Relaxed structures from a DFT study of SiMe2(NMe2)2 adsorbed on bare RuO2(110)

They can include metastable forms and reference structures, such as a clean host or a free molecule. Learned potentials proposed many of the starting structures, and made any amorphous part.

A slab (C6H18N2O72Ru36Si, net moment 10.2 μB), relaxed in r2SCAN+rVV10 with the first 36 atoms held:
135
Lattice="11.253 0 0 -4.1649 10.4539 0 0 0 30" pbc="T T F"
O 0 0 5
O 8.683 1.742 5
O 6.114 3.484 5
O 3.544 5.227 5
O 0.975 6.969 5
O -1.594 8.711 5
O 2.367 0.725 6.229
Ru 4.341 0.871 6.229
Ru 9.967 0.871 6.229
O 6.316 1.017 6.229
O -0.202 2.467 6.229
Ru 1.772 2.613 6.229
Ru 7.398 2.613 6.229
O 3.747 2.759 6.229
O 8.481 4.21 6.229
Ru -0.797 4.356 6.229
Ru 4.829 4.356 6.229
O 1.177 4.501 6.229
O 5.911 5.952 6.229
Ru 2.26 6.098 6.229
Ru 7.886 6.098 6.229
O -1.392 6.244 6.229
O 3.342 7.694 6.229
Ru -0.31 7.84 6.229
Ru 5.316 7.84 6.229
O 7.29 7.986 6.229
O 0.773 9.436 6.229
Ru -2.879 9.582 6.229
Ru 2.747 9.582 6.229
O 4.721 9.728 6.229
O 0 0 7.457
O 8.683 1.742 7.457
O 6.114 3.484 7.457
O 3.544 5.227 7.457
O 0.975 6.969 7.457
O -1.594 8.711 7.457
O 4.342 0.862 8.096
O 1.765 2.61 8.096
O -0.821 4.363 8.107
O 7.867 6.102 8.126
O 5.327 7.824 8.126
O 2.763 9.563 8.107
Ru 3.054 1.737 9.316
Ru 0.475 3.487 9.314
Ru 1.469 10.443 9.313
O 1.972 0.141 9.38
O 6.708 1.589 9.361
Ru 8.681 1.735 9.402
O -0.599 1.885 9.374
O 4.136 3.333 9.368
Ru 6.111 3.477 9.405
O 8.082 3.627 9.388
O 1.564 5.077 9.361
Ru 3.538 5.221 9.405
Ru 9.143 5.239 9.359
O 5.516 5.368 9.405
O -1.007 6.82 9.372
Ru 0.97 6.963 9.402
Ru 6.599 6.965 9.398
O 2.948 7.108 9.388
O 7.68 8.56 9.39
Ru -1.597 8.705 9.406
Ru 4.054 8.689 9.359
O 0.378 8.852 9.374
O 5.114 10.299 9.372
Ru 7.084 10.449 9.406
O 4.348 0.867 10.542
O 1.767 2.618 10.543
O -0.808 4.364 10.553
O 2.759 9.576 10.553
O 7.885 6.107 10.672
O 5.326 7.843 10.672
O 8.671 1.713 11.324
O 6.111 3.455 11.323
O 3.519 5.213 11.323
O 0.953 6.946 11.324
O -1.602 8.68 11.325
O 7.063 10.435 11.325
Ru 4.344 0.854 12.392
Ru 1.756 2.608 12.392
Ru -0.821 4.356 12.4
Ru 2.756 9.56 12.4
O 2.381 0.745 12.518
Ru 9.964 0.878 12.638
O 6.307 0.969 12.602
O -0.21 2.494 12.558
Ru 7.399 2.583 12.632
O 3.72 2.719 12.565
O 8.477 4.204 12.595
Ru 4.808 4.325 12.589
O 1.136 4.474 12.603
Ru 2.232 6.086 12.632
Ru 7.862 6.083 12.613
O 3.339 7.688 12.595
Ru -0.302 7.838 12.638
Ru 5.313 7.813 12.613
O 0.8 9.439 12.558
Ru -2.87 9.596 12.604
O 5.898 5.931 12.66
O -1.412 6.221 12.675
O 7.285 7.976 12.735
O 4.708 9.702 12.674
O 0.078 0.125 13.722
O 6.082 3.403 13.723
O 3.482 5.167 13.724
O -1.505 8.83 13.722
O 8.687 1.745 13.782
O 0.976 6.973 13.783
H 9.22 4.435 15.026
N 7.8 6.002 14.962
H -1.463 6.709 15.003
N 5.261 7.726 14.96
H 3.283 8.471 15.022
H 5.179 9.836 15.004
H 7.536 3.887 15.111
H 3.39 6.704 15.111
H 4.81 4.315 15.339
H -2.666 7.96 15.292
H 6.786 9.186 15.301
C 8.23 4.653 15.433
C 3.849 7.63 15.431
C -2.41 6.926 15.492
C 5.731 9.037 15.493
Si 6.21 6.394 15.779
C 5.193 4.895 16.167
H 8.32 4.647 16.526
H 3.812 7.714 16.523
H -2.282 6.774 16.566
H 5.535 9.094 16.567
H 5.807 4.241 16.792
H 4.348 5.224 16.778
C 6.637 7.021 17.497
H 7.249 7.918 17.547
H 7.155 6.226 18.04
H 5.708 7.213 18.04

A slab (C6H18N2O72Ru36Si, net moment 10.8 μB), relaxed in r2SCAN+rVV10 with the first 36 atoms held:
135
Lattice="11.253 0 0 -4.1649 10.4539 0 0 0 30" pbc="T T F"
O 0 0 5
O 8.683 1.742 5
O 6.114 3.484 5
O 3.544 5.227 5
O 0.975 6.969 5
O -1.594 8.711 5
O 2.367 0.725 6.229
Ru 4.341 0.871 6.229
Ru 9.967 0.871 6.229
O 6.316 1.017 6.229
O -0.202 2.467 6.229
Ru 1.772 2.613 6.229
Ru 7.398 2.613 6.229
O 3.747 2.759 6.229
O 8.481 4.21 6.229
Ru -0.797 4.356 6.229
Ru 4.829 4.356 6.229
O 1.177 4.501 6.229
O 5.911 5.952 6.229
Ru 2.26 6.098 6.229
Ru 7.886 6.098 6.229
O -1.392 6.244 6.229
O 3.342 7.694 6.229
Ru -0.31 7.84 6.229
Ru 5.316 7.84 6.229
O 7.29 7.986 6.229
O 0.773 9.436 6.229
Ru -2.879 9.582 6.229
Ru 2.747 9.582 6.229
O 4.721 9.728 6.229
O 0 0 7.457
O 8.683 1.742 7.457
O 6.114 3.484 7.457
O 3.544 5.227 7.457
O 0.975 6.969 7.457
O -1.594 8.711 7.457
O 4.335 0.865 8.097
O 1.762 2.61 8.104
O -0.802 4.35 8.103
O 7.883 6.098 8.106
O 5.316 7.838 8.107
O 2.753 9.575 8.101
Ru 3.05 1.74 9.324
Ru 0.479 3.485 9.337
Ru 9.17 5.223 9.323
Ru 6.582 6.98 9.347
Ru 4.051 8.696 9.347
Ru 1.463 10.448 9.306
O 1.974 0.141 9.393
O 6.704 1.595 9.366
Ru 8.68 1.737 9.407
O -0.599 1.887 9.394
O 4.134 3.334 9.364
Ru 6.107 3.484 9.404
O 8.085 3.627 9.381
O 1.566 5.077 9.369
Ru 3.54 5.222 9.409
O 5.512 5.375 9.379
O -0.998 6.818 9.373
Ru 0.975 6.964 9.414
O 2.953 7.11 9.384
O 7.679 8.564 9.388
Ru -1.598 8.705 9.417
O 0.378 8.852 9.382
O 5.115 10.301 9.387
Ru 7.088 10.45 9.431
O 4.347 0.866 10.543
O 7.884 6.104 10.546
O 2.754 9.578 10.543
O 1.77 2.623 10.564
O -0.796 4.368 10.586
O 5.32 7.843 10.63
O 8.647 1.734 11.339
O 6.089 3.483 11.326
O 3.53 5.207 11.335
O 0.972 6.938 11.343
O -1.587 8.664 11.36
O 7.083 10.436 11.355
Ru 4.351 0.843 12.39
Ru 1.782 2.58 12.424
Ru 7.885 6.09 12.39
Ru 2.748 9.569 12.387
O 2.386 0.699 12.5
O -0.197 2.451 12.533
Ru -0.805 4.325 12.459
Ru 9.928 0.892 12.579
O 6.298 0.984 12.625
O 3.744 2.712 12.58
O 8.466 4.223 12.58
Ru 4.822 4.347 12.644
O 1.165 4.449 12.632
O 5.939 5.95 12.576
O 3.334 7.711 12.579
Ru 5.32 7.838 12.625
O 7.313 7.965 12.612
O 0.795 9.426 12.612
Ru -2.842 9.553 12.597
O 4.698 9.733 12.597
Ru 7.359 2.624 12.658
Ru 2.254 6.078 12.653
O -1.412 6.203 12.662
Ru -0.295 7.804 12.697
O 8.626 1.78 13.739
O 6.088 3.488 13.801
O 3.546 5.215 13.787
O 0.988 6.936 13.818
O -1.53 8.698 13.791
O 0.056 0.133 13.932
H -1.2 3.785 14.543
N 5.284 7.779 14.516
H 2.313 2.664 14.583
H 7.251 7.234 14.945
H 4.1 9.444 14.937
H 2.943 1.057 14.973
H 0.514 3.822 15.098
H 6.061 5.918 15.063
H 3.277 7.876 15.093
C 2.159 1.776 15.222
Si 0.485 0.935 15.328
C 6.229 6.985 15.261
C 4.225 8.404 15.268
C -0.496 3.551 15.398
N -0.605 2.184 15.81
H 8.541 2.182 15.98
H 2.364 2.17 16.223
H -0.809 4.233 16.197
H 6.143 7.163 16.334
H 4.437 8.396 16.339
H -2.824 9.341 16.329
C 9.429 1.908 16.556
C -3.572 10.077 16.639
H 9.358 0.845 16.788
H 6.735 9.547 16.761
H 9.427 2.463 17.503
H 0.886 0.03 17.608

A slab (C6H18N2O72Ru36Si, net moment 10.8 μB), relaxed in r2SCAN+rVV10 with the first 36 atoms held:
135
Lattice="11.253 0 0 -4.1649 10.4539 0 0 0 30" pbc="T T F"
O 0 0 5
O 8.683 1.742 5
O 6.114 3.484 5
O 3.544 5.227 5
O 0.975 6.969 5
O -1.594 8.711 5
O 2.367 0.725 6.229
Ru 4.341 0.871 6.229
Ru 9.967 0.871 6.229
O 6.316 1.017 6.229
O -0.202 2.467 6.229
Ru 1.772 2.613 6.229
Ru 7.398 2.613 6.229
O 3.747 2.759 6.229
O 8.481 4.21 6.229
Ru -0.797 4.356 6.229
Ru 4.829 4.356 6.229
O 1.177 4.501 6.229
O 5.911 5.952 6.229
Ru 2.26 6.098 6.229
Ru 7.886 6.098 6.229
O -1.392 6.244 6.229
O 3.342 7.694 6.229
Ru -0.31 7.84 6.229
Ru 5.316 7.84 6.229
O 7.29 7.986 6.229
O 0.773 9.436 6.229
Ru -2.879 9.582 6.229
Ru 2.747 9.582 6.229
O 4.721 9.728 6.229
O 0 0 7.457
O 8.683 1.742 7.457
O 6.114 3.484 7.457
O 3.544 5.227 7.457
O 0.975 6.969 7.457
O -1.594 8.711 7.457
O 4.331 0.866 8.103
O 1.767 2.607 8.102
O -0.801 4.355 8.106
O 7.886 6.095 8.107
O 5.322 7.832 8.102
O 2.741 9.575 8.096
Ru 3.047 1.742 9.335
Ru 0.486 3.48 9.323
Ru 9.151 5.237 9.347
Ru 6.62 6.952 9.348
Ru 4.032 8.705 9.308
Ru 1.455 10.449 9.322
O 1.97 0.144 9.394
O 6.703 1.591 9.363
Ru 8.677 1.741 9.405
O -0.599 1.883 9.382
O 4.135 3.333 9.368
Ru 6.109 3.479 9.408
O 8.081 3.632 9.38
O 1.571 5.074 9.373
Ru 3.544 5.221 9.414
O 5.522 5.367 9.384
O -1.005 6.821 9.388
Ru 0.971 6.962 9.417
O 2.947 7.109 9.383
O 7.685 8.558 9.386
Ru -1.596 8.707 9.432
O 0.379 8.851 9.393
O 5.108 10.305 9.366
Ru 7.084 10.447 9.408
O -0.8 4.361 10.546
O 5.323 7.835 10.544
O 2.751 9.577 10.546
O 4.34 0.879 10.558
O 1.772 2.625 10.586
O 7.889 6.1 10.631
O 8.657 1.737 11.327
O 6.099 3.462 11.334
O 3.541 5.194 11.342
O 7.051 10.443 11.34
O 0.98 6.92 11.36
O -1.603 8.691 11.355
Ru 4.35 0.837 12.414
Ru -0.799 4.345 12.39
Ru 5.316 7.826 12.388
Ru 2.753 9.554 12.394
O 2.373 0.706 12.53
Ru 1.766 2.58 12.461
O 0.787 9.41 12.501
O 6.309 0.969 12.59
O -0.217 2.479 12.582
Ru 7.391 2.603 12.645
O 3.736 2.704 12.629
O 8.508 4.205 12.573
O 5.901 5.967 12.575
Ru 7.888 6.093 12.625
O -1.372 6.219 12.615
O 3.363 7.683 12.611
Ru -0.275 7.809 12.598
O 7.265 7.989 12.602
Ru -2.921 9.601 12.582
O 4.701 9.694 12.628
Ru 9.928 0.88 12.66
Ru 4.823 4.334 12.651
O 1.157 4.458 12.661
Ru 2.273 6.06 12.696
O 11.197 0.038 13.742
O 8.657 1.745 13.802
O 6.116 3.474 13.787
O 3.557 5.191 13.817
O 1.038 6.955 13.79
O -1.542 8.838 13.933
H 1.448 2.074 14.534
N 7.842 6.021 14.517
H 4.959 0.776 14.655
H -1.452 5.438 14.934
H 6.644 7.674 14.944
H 1.325 9.584 15.017
H 3.171 2.035 15.059
H 8.585 4.148 15.074
H 5.831 6.099 15.082
C 8.777 5.214 15.261
C 6.774 6.632 15.266
Si -1.126 9.61 15.35
C 0.594 10.35 15.287
C 2.157 1.812 15.382
N 1.991 0.456 15.802
H -0.112 0.561 15.974
H 1.886 2.514 16.178
H 4.987 0.249 16.299
H 8.704 5.404 16.332
H 6.979 6.617 16.338
H -0.407 7.534 16.397
C 0.76 0.242 16.55
H -2.113 7.806 16.736
C -1.142 8.298 16.665
H -3.532 9.638 16.782
H 0.788 0.797 17.496
H -0.885 8.696 17.648

A slab (C6H18N2O72Ru36Si, net moment 4.8 μB), relaxed in rev-vdW-DF2 with the first 36 atoms held:
135
Lattice="11.316 0 0 -4.1882 10.5124 0 0 0 30.168" pbc="T T F"
O 0 0 5.028
O 8.732 1.752 5.028
O 6.148 3.503 5.028
O 3.564 5.256 5.028
O 0.981 7.008 5.028
O -1.603 8.76 5.028
O 2.38 0.729 6.264
Ru 4.365 0.876 6.264
Ru 10.023 0.876 6.264
O 6.351 1.023 6.264
O -0.203 2.481 6.264
Ru 1.782 2.628 6.264
Ru 7.439 2.628 6.264
O 3.768 2.775 6.264
O 8.528 4.234 6.264
Ru -0.802 4.38 6.264
Ru 4.856 4.38 6.264
O 1.184 4.526 6.264
O 5.944 5.985 6.264
Ru 2.273 6.132 6.264
Ru 7.93 6.132 6.264
O -1.4 6.279 6.264
O 3.361 7.737 6.264
Ru -0.312 7.884 6.264
Ru 5.346 7.884 6.264
O 7.331 8.031 6.264
O 0.777 9.489 6.264
Ru -2.895 9.636 6.264
Ru 2.762 9.636 6.264
O 4.747 9.783 6.264
O 0 0 7.499
O 8.732 1.752 7.499
O 6.148 3.503 7.499
O 3.564 5.256 7.499
O 0.981 7.008 7.499
O -1.603 8.76 7.499
O 4.366 0.868 8.153
O 1.775 2.625 8.154
O -0.825 4.387 8.165
O 7.911 6.136 8.185
O 5.357 7.868 8.185
O 2.777 9.618 8.165
O 1.977 0.134 9.43
O 6.75 1.606 9.412
Ru 3.071 1.747 9.364
Ru 8.73 1.746 9.443
O -0.607 1.887 9.426
O 4.164 3.359 9.414
Ru 0.479 3.507 9.365
Ru 6.145 3.498 9.445
O 8.122 3.641 9.436
O 1.578 5.112 9.412
Ru 3.559 5.251 9.444
Ru 9.195 5.268 9.408
O 5.542 5.391 9.448
O -1.008 6.865 9.42
Ru 0.976 7.004 9.442
Ru 6.635 7.004 9.441
O 2.961 7.141 9.437
O 7.727 8.614 9.431
Ru 4.075 8.739 9.408
Ru -1.608 8.754 9.445
O 0.374 8.895 9.426
O 5.147 10.364 9.42
Ru 1.477 10.503 9.365
Ru 7.124 10.506 9.445
O 4.37 0.871 10.581
O 1.776 2.63 10.581
O -0.814 4.387 10.594
O 2.773 9.628 10.594
O 7.926 6.136 10.704
O 5.351 7.882 10.704
O 8.72 1.722 11.368
O 6.134 3.478 11.37
O 3.545 5.234 11.37
O 0.957 6.986 11.368
O -1.627 8.726 11.37
O 7.104 10.479 11.37
Ru 4.357 0.846 12.457
Ru 1.757 2.608 12.457
Ru -0.836 4.364 12.468
Ru 2.759 9.599 12.468
O 2.39 0.743 12.553
O 6.327 0.961 12.619
O -0.214 2.497 12.576
O 3.729 2.717 12.596
O 8.515 4.221 12.624
Ru 4.83 4.342 12.639
O 1.135 4.481 12.619
O 3.354 7.72 12.623
O 0.794 9.485 12.576
Ru -2.903 9.627 12.649
Ru 10.005 0.867 12.666
Ru 7.432 2.581 12.66
O 5.93 5.965 12.701
Ru 2.231 6.107 12.659
Ru 7.898 6.103 12.678
O -1.432 6.239 12.695
Ru 5.33 7.844 12.677
Ru -0.314 7.863 12.666
O 4.721 9.739 12.694
O 7.308 7.997 12.767
O 0.082 0.122 13.738
O 6.104 3.425 13.747
O 3.506 5.186 13.747
O -1.521 8.882 13.738
O 8.731 1.747 13.812
O 0.976 7.005 13.811
N 7.851 6.038 15.019
N 5.286 7.775 15.018
H 5.183 9.896 15.05
H 9.264 4.452 15.07
H -1.458 6.728 15.052
H 3.287 8.498 15.065
H 7.563 3.917 15.157
H 3.423 6.721 15.159
H -2.658 8.005 15.329
H 6.813 9.253 15.326
H 4.838 4.364 15.397
C 8.27 4.681 15.485
C -2.411 6.961 15.54
C 3.869 7.662 15.483
C 5.752 9.097 15.538
Si 6.252 6.441 15.848
C 5.231 4.933 16.24
H 8.367 4.667 16.586
H -2.282 6.819 16.625
H 3.82 7.75 16.584
H 5.573 9.165 16.623
H 5.85 4.264 16.856
H 4.385 5.262 16.863
C 6.688 7.084 17.568
H 7.302 7.99 17.608
H 7.215 6.288 18.117
H 5.753 7.279 18.117

A slab (C6H18N2O72Ru36Si, net moment 7.9 μB), relaxed in vdW-DF2 with the first 36 atoms held:
135
Lattice="11.6063 0 0 -4.2956 10.7821 0 0 0 30.942" pbc="T T F"
O 0 0 5.157
O 8.956 1.797 5.157
O 6.306 3.593 5.157
O 3.655 5.391 5.157
O 1.006 7.188 5.157
O -1.644 8.985 5.157
O 2.441 0.748 6.425
Ru 4.477 0.898 6.425
Ru 10.28 0.898 6.425
O 6.514 1.049 6.425
O -0.208 2.545 6.425
Ru 1.828 2.695 6.425
Ru 7.63 2.695 6.425
O 3.865 2.846 6.425
O 8.747 4.342 6.425
Ru -0.822 4.493 6.425
Ru 4.981 4.493 6.425
O 1.214 4.642 6.425
O 6.097 6.139 6.425
Ru 2.331 6.29 6.425
Ru 8.134 6.29 6.425
O -1.436 6.44 6.425
O 3.447 7.936 6.425
Ru -0.32 8.086 6.425
Ru 5.483 8.086 6.425
O 7.519 8.237 6.425
O 0.797 9.732 6.425
Ru -2.969 9.883 6.425
Ru 2.833 9.883 6.425
O 4.869 10.034 6.425
O 0 0 7.691
O 8.956 1.797 7.691
O 6.306 3.593 7.691
O 3.655 5.391 7.691
O 1.006 7.188 7.691
O -1.644 8.985 7.691
O 4.479 0.892 8.363
O 1.823 2.693 8.363
O -0.84 4.499 8.373
O 8.119 6.294 8.397
O 5.493 8.074 8.397
O 2.846 9.869 8.374
Ru 3.152 1.794 9.611
Ru 0.494 3.597 9.609
Ru 1.514 10.774 9.61
O 2.031 0.141 9.671
O 6.923 1.645 9.656
Ru 8.955 1.793 9.686
O -0.62 1.942 9.666
O 4.271 3.445 9.661
Ru 6.305 3.589 9.688
O 8.335 3.74 9.677
O 1.617 5.242 9.656
Ru 3.652 5.388 9.688
Ru 9.435 5.404 9.652
O 5.688 5.535 9.691
O -1.035 7.04 9.666
Ru 1.002 7.185 9.686
Ru 6.807 7.186 9.688
O 3.041 7.33 9.677
O 7.925 8.834 9.68
Ru -1.647 8.98 9.689
Ru 4.179 8.967 9.653
O 0.389 9.127 9.666
O 5.279 10.628 9.666
Ru 7.307 10.778 9.688
O 4.483 0.895 10.866
O 1.823 2.698 10.866
O -0.832 4.501 10.879
O 2.845 9.877 10.879
O 8.134 6.296 10.982
O 5.49 8.088 10.983
O 8.948 1.776 11.661
O 6.304 3.575 11.659
O 3.639 5.382 11.659
O 0.99 7.173 11.661
O -1.653 8.96 11.661
O 7.292 10.764 11.661
Ru 4.478 0.883 12.784
Ru 1.815 2.689 12.783
Ru -0.843 4.49 12.792
Ru 2.839 9.863 12.793
O 2.458 0.771 12.901
O -0.208 2.576 12.932
O 3.837 2.805 12.927
O 0.827 9.744 12.932
Ru 10.273 0.904 13.011
O 6.498 0.998 12.961
Ru 7.631 2.666 13.006
O 8.753 4.344 12.976
Ru 4.965 4.468 12.961
O 1.174 4.609 12.96
O 6.09 6.127 13.023
Ru 2.304 6.278 13.006
Ru 8.109 6.275 12.996
O -1.457 6.406 13.035
O 3.448 7.941 12.978
Ru -0.31 8.08 13.01
Ru 5.48 8.057 12.996
Ru -2.967 9.887 12.973
O 4.846 10.001 13.036
O 7.506 8.216 13.079
O 0.06 0.103 14.096
O 6.281 3.526 14.103
O 3.602 5.342 14.103
O -1.57 9.078 14.096
O 8.956 1.797 14.175
O 1.006 7.187 14.175
H 9.456 4.623 15.505
N 8.036 6.219 15.499
H -1.557 6.921 15.492
N 5.459 7.964 15.502
H 3.45 8.688 15.511
H 5.364 10.094 15.497
H 7.773 4.084 15.616
H 3.576 6.926 15.622
H 5.009 4.561 15.812
H -2.746 8.188 15.784
H 6.982 9.461 15.785
C 8.479 4.837 15.941
C 4.013 7.861 15.947
C -2.489 7.157 15.997
C 5.93 9.316 16
Si 6.428 6.618 16.336
C 5.391 5.09 16.675
H 8.589 4.803 17.032
H 3.941 7.951 17.038
H -2.338 7.027 17.072
H 5.756 9.407 17.076
H 5.994 4.395 17.266
H 4.542 5.391 17.296
C 6.854 7.242 18.082
H 7.465 8.142 18.13
H 7.38 6.45 18.624
H 5.926 7.436 18.628

A slab (C6H18N2O72Ru36Si, net moment 3.9 μB), relaxed in rev-vdW-DF2 with the first 36 atoms held:
135
Lattice="11.316 0 0 -4.1882 10.5124 0 0 0 30.168" pbc="T T F"
O 0 0 5.028
O 8.732 1.752 5.028
O 6.148 3.503 5.028
O 3.564 5.256 5.028
O 0.981 7.008 5.028
O -1.603 8.76 5.028
O 2.38 0.729 6.264
Ru 4.365 0.876 6.264
Ru 10.023 0.876 6.264
O 6.351 1.023 6.264
O -0.203 2.481 6.264
Ru 1.782 2.628 6.264
Ru 7.439 2.628 6.264
O 3.768 2.775 6.264
O 8.528 4.234 6.264
Ru -0.802 4.38 6.264
Ru 4.856 4.38 6.264
O 1.184 4.526 6.264
O 5.944 5.985 6.264
Ru 2.273 6.132 6.264
Ru 7.93 6.132 6.264
O -1.4 6.279 6.264
O 3.361 7.737 6.264
Ru -0.312 7.884 6.264
Ru 5.346 7.884 6.264
O 7.331 8.031 6.264
O 0.777 9.489 6.264
Ru -2.895 9.636 6.264
Ru 2.762 9.636 6.264
O 4.747 9.783 6.264
O 0 0 7.499
O 8.732 1.752 7.499
O 6.148 3.503 7.499
O 3.564 5.256 7.499
O 0.981 7.008 7.499
O -1.603 8.76 7.499
O 4.358 0.869 8.152
O 1.771 2.624 8.16
O -0.802 4.377 8.159
O 7.928 6.13 8.16
O 5.345 7.882 8.164
O 2.764 9.624 8.156
O 1.975 0.136 9.442
O 6.748 1.605 9.41
Ru 3.066 1.749 9.368
O -0.608 1.89 9.442
O 4.162 3.36 9.415
Ru 0.483 3.506 9.381
Ru 6.144 3.501 9.434
O 8.13 3.639 9.425
O 1.583 5.112 9.428
Ru -2.093 5.253 9.368
O 5.539 5.398 9.428
O -1.002 6.865 9.425
Ru 6.621 7.017 9.389
O 2.966 7.14 9.44
O 7.722 8.62 9.435
Ru 4.068 8.744 9.391
O 0.372 8.893 9.435
O 5.147 10.365 9.434
Ru 1.47 10.504 9.354
Ru 8.728 1.746 9.457
Ru 3.563 5.25 9.464
Ru 0.98 7.003 9.454
Ru -1.612 8.755 9.465
Ru 7.124 10.51 9.463
O 4.366 0.865 10.574
O 1.78 2.637 10.599
O -0.802 4.39 10.616
O 7.931 6.142 10.578
O 2.769 9.633 10.579
O 5.35 7.886 10.67
O 8.7 1.739 11.397
O 6.137 3.501 11.352
O 3.558 5.24 11.401
O 0.976 6.986 11.388
O -1.61 8.719 11.417
O 7.12 10.5 11.407
Ru 4.372 0.85 12.448
Ru 7.935 6.13 12.442
Ru 2.766 9.625 12.447
O 2.4 0.717 12.541
Ru 1.799 2.599 12.483
Ru -0.807 4.351 12.522
Ru 9.989 0.902 12.649
O 6.327 0.99 12.617
O -0.189 2.476 12.57
O 3.782 2.724 12.582
O 8.518 4.257 12.597
O 1.169 4.481 12.639
O 5.985 5.974 12.603
O 3.349 7.753 12.605
O 0.804 9.488 12.616
O 4.726 9.775 12.645
Ru 7.37 2.664 12.691
Ru 4.898 4.341 12.686
Ru 2.266 6.112 12.684
O -1.417 6.234 12.661
Ru -0.284 7.845 12.718
Ru 5.349 7.876 12.667
O 7.34 8.009 12.656
Ru -2.872 9.624 12.669
O 8.69 1.784 13.722
O 3.582 5.229 13.748
O -1.566 8.77 13.774
O 6.137 3.485 13.938
O 0.979 6.976 13.869
O 0.05 0.15 14.033
H -1.135 3.871 14.539
H 2.307 2.734 14.581
N 5.292 7.784 14.583
H 2.968 1.138 15.031
H 7.251 7.135 14.957
H 3.98 9.38 14.953
H 0.556 3.915 15.204
H 5.985 5.894 15.21
H 3.289 7.754 15.241
C 2.17 1.859 15.262
C 6.223 6.969 15.33
C 4.206 8.367 15.337
Si 0.497 1.002 15.406
C -0.474 3.635 15.451
N -0.607 2.271 15.862
H 8.585 2.271 15.957
H 2.387 2.306 16.249
H -0.848 4.329 16.223
H 6.2 7.218 16.402
H 4.462 8.45 16.405
H -2.835 9.475 16.466
C 9.459 1.996 16.568
H 9.377 0.926 16.802
C -3.577 10.234 16.761
H 6.78 9.715 16.91
H 9.424 2.558 17.519
H 0.92 0.16 17.722

A slab (C6H18N2O72Ru36Si, net moment 7.5 μB), relaxed in vdW-DF2 with the first 36 atoms held:
135
Lattice="11.6063 0 0 -4.2956 10.7821 0 0 0 30.942" pbc="T T F"
O 0 0 5.157
O 8.956 1.797 5.157
O 6.306 3.593 5.157
O 3.655 5.391 5.157
O 1.006 7.188 5.157
O -1.644 8.985 5.157
O 2.441 0.748 6.425
Ru 4.477 0.898 6.425
Ru 10.28 0.898 6.425
O 6.514 1.049 6.425
O -0.208 2.545 6.425
Ru 1.828 2.695 6.425
Ru 7.63 2.695 6.425
O 3.865 2.846 6.425
O 8.747 4.342 6.425
Ru -0.822 4.493 6.425
Ru 4.981 4.493 6.425
O 1.214 4.642 6.425
O 6.097 6.139 6.425
Ru 2.331 6.29 6.425
Ru 8.134 6.29 6.425
O -1.436 6.44 6.425
O 3.447 7.936 6.425
Ru -0.32 8.086 6.425
Ru 5.483 8.086 6.425
O 7.519 8.237 6.425
O 0.797 9.732 6.425
Ru -2.969 9.883 6.425
Ru 2.833 9.883 6.425
O 4.869 10.034 6.425
O 0 0 7.691
O 8.956 1.797 7.691
O 6.306 3.593 7.691
O 3.655 5.391 7.691
O 1.006 7.188 7.691
O -1.644 8.985 7.691
O 4.472 0.894 8.363
O 1.823 2.692 8.367
O -0.825 4.487 8.366
O 8.13 6.289 8.369
O 5.482 8.083 8.38
O 2.836 9.878 8.367
Ru 3.148 1.794 9.615
Ru 0.5 3.592 9.62
Ru 9.456 5.389 9.608
Ru 6.789 7.197 9.643
Ru 4.175 8.969 9.642
Ru 1.509 10.777 9.602
O 2.03 0.142 9.685
O 6.921 1.647 9.661
Ru 8.956 1.791 9.698
O -0.618 1.939 9.684
O 4.27 3.444 9.664
Ru 6.303 3.591 9.693
O 8.337 3.736 9.671
O 1.619 5.243 9.666
Ru 3.653 5.388 9.697
O 5.683 5.539 9.677
O -1.03 7.038 9.664
Ru 1.004 7.185 9.698
O 3.043 7.33 9.679
O 7.919 8.838 9.683
Ru -1.65 8.98 9.702
O 0.386 9.127 9.672
O 5.281 10.627 9.681
Ru 7.309 10.778 9.717
O 4.48 0.893 10.866
O 1.825 2.702 10.881
O -0.824 4.493 10.883
O 8.131 6.295 10.866
O 2.841 9.882 10.863
O 5.489 8.093 10.96
O 8.932 1.787 11.683
O 6.297 3.586 11.666
O 3.646 5.378 11.674
O 0.998 7.173 11.675
O -1.642 8.95 11.69
O 7.302 10.772 11.71
Ru 4.476 0.884 12.784
Ru 1.83 2.675 12.803
Ru -0.827 4.478 12.809
Ru 8.134 6.285 12.773
Ru 2.833 9.878 12.771
O 2.452 0.736 12.89
O -0.209 2.548 12.931
O 3.853 2.804 12.946
O 6.133 6.131 12.94
O 3.429 7.963 12.941
Ru 10.249 0.918 12.99
O 6.49 1.013 12.969
Ru 7.603 2.703 13.033
O 8.756 4.365 12.957
Ru 4.978 4.481 13.008
O 1.19 4.607 12.975
Ru 2.323 6.28 13.01
O -1.459 6.403 12.989
Ru 5.485 8.083 13.018
O 7.535 8.214 12.995
O 0.819 9.748 12.957
Ru -2.939 9.86 12.993
O 4.845 10.035 12.99
Ru -0.308 8.068 13.054
O 8.915 1.823 14.124
O 3.661 5.389 14.13
O 6.294 3.582 14.179
O 1.001 7.177 14.181
O -1.597 8.988 14.158
O 0.049 0.088 14.39
N 5.403 7.951 14.973
H 1.975 2.64 15.116
H 7.328 7.183 15.365
H 3.991 9.471 15.354
H 2.907 1.181 15.509
H 10.025 3.411 15.637
H 5.999 6.029 15.62
C 6.302 7.077 15.733
H 3.413 7.82 15.676
C 4.28 8.491 15.744
C 2.041 1.777 15.804
Si 0.479 0.7 15.913
H 0.125 3.571 16.126
C -0.841 3.155 16.412
H 8.758 1.296 16.493
H -2.733 9.337 16.508
N 10.852 1.701 16.62
H 2.255 2.226 16.779
H 6.289 7.334 16.794
H 4.551 8.601 16.797
C -3.44 10.001 17.012
C 9.605 1.142 17.173
H 7.271 9.422 17.248
H -1.152 3.648 17.341
H 9.714 0.073 17.352
H -2.995 10.328 17.956
H 9.37 1.622 18.131
